Relaxed structures: Pm-3m Rb3AuO(110) on P63mc AlN(11-20)

2 cells of Rb3AuO(110) on 3 of AlN(11-20), with [001] along [1-100]; the film is strained by −1.7% and −3.5% in the plane and +2.5% along its normal. The learned potential PET-MAD placed the film on the substrate, for up to three pairs of terminations. DFT then relaxed up to 6 Å on each side of the interface, with the rest of the substrate held and the rest of the film rigid, and the same atoms of each slab alone.

The interface (72 Al, 12 Au, 72 N, 12 O and 36 Rb atoms), relaxed in r2SCAN+rVV10:
204
Lattice="0 5.3721 0 -14.9154 0 0 0 0 56" pbc="T T F"
N -11.808 0.896 6.943
N -6.837 0.896 6.943
N -1.865 0.896 6.943
N -14.293 4.478 6.944
N -9.321 4.478 6.944
N -4.349 4.478 6.944
Al -10.046 0.734 7.114
Al -5.074 0.734 7.114
Al -0.102 0.734 7.114
Al -12.53 4.64 7.111
Al -7.559 4.64 7.111
Al -2.587 4.64 7.111
Al -12.428 1.804 8.426
Al -7.456 1.804 8.426
Al -2.484 1.804 8.426
Al -9.943 3.568 8.425
Al -4.971 3.568 8.425
Al 0.001 3.568 8.425
N -14.324 1.79 8.464
N -9.353 1.79 8.464
N -4.381 1.79 8.464
N -11.838 3.582 8.462
N -6.867 3.582 8.462
N -1.895 3.582 8.462
N -11.853 0.905 10.019
Al -9.953 0.891 10.038
N -6.881 0.905 10.019
Al -4.981 0.891 10.038
N -1.909 0.905 10.019
Al -0.009 0.891 10.038
N -14.338 4.468 10.019
Al -12.438 4.482 10.037
N -9.366 4.468 10.019
Al -7.466 4.482 10.037
N -4.395 4.468 10.019
Al -2.494 4.482 10.037
N -14.333 1.79 11.572
Al -12.438 1.794 11.574
N -9.361 1.79 11.572
Al -7.466 1.794 11.574
N -4.39 1.79 11.572
Al -2.494 1.794 11.574
N -11.848 3.582 11.571
Al -9.952 3.579 11.573
N -6.876 3.582 11.571
Al -4.98 3.579 11.573
N -1.904 3.582 11.571
Al -0.009 3.579 11.573
N -11.849 0.895 13.12
Al -9.952 0.895 13.12
N -6.878 0.895 13.12
Al -4.98 0.895 13.12
N -1.906 0.895 13.12
Al -0.008 0.895 13.12
N -14.335 4.477 13.12
Al -12.438 4.477 13.12
N -9.364 4.477 13.12
Al -7.466 4.477 13.12
N -4.392 4.477 13.12
Al -2.494 4.477 13.12
N -14.335 1.791 14.671
Al -12.438 1.791 14.671
N -9.364 1.791 14.671
Al -7.466 1.791 14.671
N -4.392 1.791 14.671
Al -2.494 1.791 14.671
N -11.849 3.581 14.671
Al -9.952 3.581 14.671
N -6.878 3.581 14.671
Al -4.98 3.581 14.671
N -1.906 3.581 14.671
Al -0.008 3.581 14.671
N -11.849 0.895 16.222
Al -9.952 0.895 16.222
N -6.878 0.895 16.222
Al -4.98 0.895 16.222
N -1.906 0.895 16.222
Al -0.008 0.895 16.222
N -14.335 4.477 16.222
Al -12.438 4.477 16.222
N -9.364 4.477 16.222
Al -7.466 4.477 16.222
N -4.392 4.477 16.222
Al -2.494 4.477 16.222
N -14.335 1.791 17.772
Al -12.438 1.791 17.772
N -9.364 1.791 17.772
Al -7.466 1.791 17.772
N -4.392 1.791 17.772
Al -2.494 1.791 17.772
N -11.849 3.581 17.772
Al -9.952 3.581 17.772
N -6.878 3.581 17.772
Al -4.98 3.581 17.772
N -1.906 3.581 17.772
Al -0.008 3.581 17.772
N -11.849 0.897 19.323
Al -9.951 0.902 19.33
N -6.878 0.901 19.329
Al -4.98 0.895 19.328
N -1.907 0.889 19.325
Al -0.009 0.891 19.328
N -14.335 4.471 19.328
Al -12.437 4.477 19.328
N -9.364 4.482 19.325
Al -7.467 4.481 19.328
N -4.391 4.475 19.323
Al -2.493 4.47 19.33
N -14.341 1.77 20.887
Al -12.441 1.797 20.86
N -9.368 1.797 20.881
Al -7.47 1.806 20.87
N -4.398 1.778 20.887
Al -2.495 1.78 20.872
N -11.855 3.594 20.886
Al -9.952 3.592 20.873
N -6.883 3.602 20.888
Al -4.983 3.575 20.86
N -1.91 3.574 20.88
Al -0.012 3.566 20.87
N -11.838 0.9 22.425
N -1.898 0.864 22.44
N -9.355 4.508 22.441
N -4.381 4.472 22.426
Al -9.943 0.917 22.48
N -6.877 0.919 22.452
Al -4.981 0.877 22.474
Al -0.001 0.863 22.481
N -14.335 4.453 22.451
Al -12.439 4.495 22.473
Al -7.458 4.509 22.481
Al -2.486 4.456 22.479
Al -2.595 1.881 23.822
Al -12.515 1.959 23.778
Al -7.575 1.985 23.82
Al -5.056 3.413 23.78
Al -0.118 3.387 23.819
Al -10.053 3.491 23.823
N -14.279 1.759 23.976
N -9.348 1.847 23.967
N -4.374 1.765 23.985
N -1.89 3.526 23.966
N -11.832 3.606 23.984
N -6.821 3.612 23.976
Rb -6.008 0.272 26.382
Rb -13.454 5.077 26.376
Rb -10.714 2.627 27.338
Rb -3.265 2.712 27.342
O -11.34 0.004 27.659
O -3.89 5.334 27.66
Au -14.702 2.544 28.146
Au -7.247 2.802 28.15
Rb -9.221 0.011 29.495
Rb -1.76 5.331 29.489
Rb -12.847 5.344 29.933
Rb -5.388 5.361 29.937
Au -11.243 2.669 31.659
Rb -7.514 2.669 31.659
Au -3.786 2.669 31.659
Rb -0.057 2.669 31.659
O -7.514 5.355 31.659
O -0.057 5.355 31.659
Rb -13.108 5.355 33.637
Rb -9.379 5.355 33.637
Rb -5.65 5.355 33.637
Rb -1.921 5.355 33.637
Rb -11.243 2.669 35.616
Au -7.514 2.669 35.616
Rb -3.786 2.669 35.616
Au -0.057 2.669 35.616
O -11.243 5.355 35.616
O -3.786 5.355 35.616
Rb -13.108 5.355 37.594
Rb -9.379 5.355 37.594
Rb -5.65 5.355 37.594
Rb -1.921 5.355 37.594
Au -11.243 2.669 39.573
Rb -7.514 2.669 39.573
Au -3.786 2.669 39.573
Rb -0.057 2.669 39.573
O -7.514 5.355 39.573
O -0.057 5.355 39.573
Rb -13.108 5.355 41.551
Rb -9.379 5.355 41.551
Rb -5.65 5.355 41.551
Rb -1.921 5.355 41.551
Rb -11.243 2.669 43.53
Au -7.514 2.669 43.53
Rb -3.786 2.669 43.53
Au -0.057 2.669 43.53
O -11.243 5.355 43.53
O -3.786 5.355 43.53
Rb -9.122 5.354 45.249
Rb -1.665 5.354 45.249
Rb -12.968 5.361 45.683
Rb -5.51 5.361 45.683
Au -10.933 2.68 47.107
Au -3.475 2.68 47.107
O -7.659 5.355 47.548
O -0.202 5.355 47.548
Rb -14.516 2.672 47.728
Rb -7.058 2.672 47.728
Rb -9.744 5.359 48.952
Rb -2.286 5.359 48.952

The strained slab of Pm-3m Rb3AuO(110) alone (12 Au, 12 O and 36 Rb atoms), relaxed in r2SCAN+rVV10:
60
Lattice="0 5.3721 0 -14.9154 0 0 0 0 35.84" pbc="T T F"
Rb -13.561 5.346 6.63
Rb -6.107 5.343 6.634
Rb -10.816 2.659 7.779
Rb -3.361 2.656 7.779
O -11.443 5.345 7.961
O -3.986 5.343 7.963
Au -14.741 2.66 8.434
Au -7.283 2.659 8.437
Rb -1.849 5.337 9.85
Rb -9.309 5.347 9.855
Rb -12.905 5.354 10.256
Rb -5.444 5.355 10.26
Au -11.296 2.667 11.984
Rb -7.567 2.667 11.984
Au -3.838 2.667 11.984
Rb -0.109 2.667 11.984
O -7.567 5.353 11.984
O -0.109 5.353 11.984
Rb -13.16 5.353 13.963
Rb -9.431 5.353 13.963
Rb -5.702 5.353 13.963
Rb -1.973 5.353 13.963
Rb -11.296 2.667 15.941
Au -7.567 2.667 15.941
Rb -3.838 2.667 15.941
Au -0.109 2.667 15.941
O -11.296 5.353 15.941
O -3.838 5.353 15.941
Rb -13.16 5.353 17.92
Rb -9.431 5.353 17.92
Rb -5.702 5.353 17.92
Rb -1.973 5.353 17.92
Au -11.296 2.667 19.898
Rb -7.567 2.667 19.898
Au -3.838 2.667 19.898
Rb -0.109 2.667 19.898
O -7.567 5.353 19.898
O -0.109 5.353 19.898
Rb -13.16 5.353 21.877
Rb -9.431 5.353 21.877
Rb -5.702 5.353 21.877
Rb -1.973 5.353 21.877
Rb -11.296 2.667 23.855
Au -7.567 2.667 23.855
Rb -3.838 2.667 23.855
Au -0.109 2.667 23.855
O -11.296 5.353 23.855
O -3.838 5.353 23.855
Rb -9.175 5.352 25.574
Rb -1.717 5.352 25.574
Rb -13.02 5.36 26.008
Rb -5.562 5.36 26.008
Au -10.985 2.678 27.432
Au -3.527 2.678 27.432
O -7.711 5.354 27.873
O -0.254 5.354 27.873
Rb -14.568 2.67 28.054
Rb -7.11 2.67 28.054
Rb -9.796 5.358 29.277
Rb -2.338 5.358 29.277
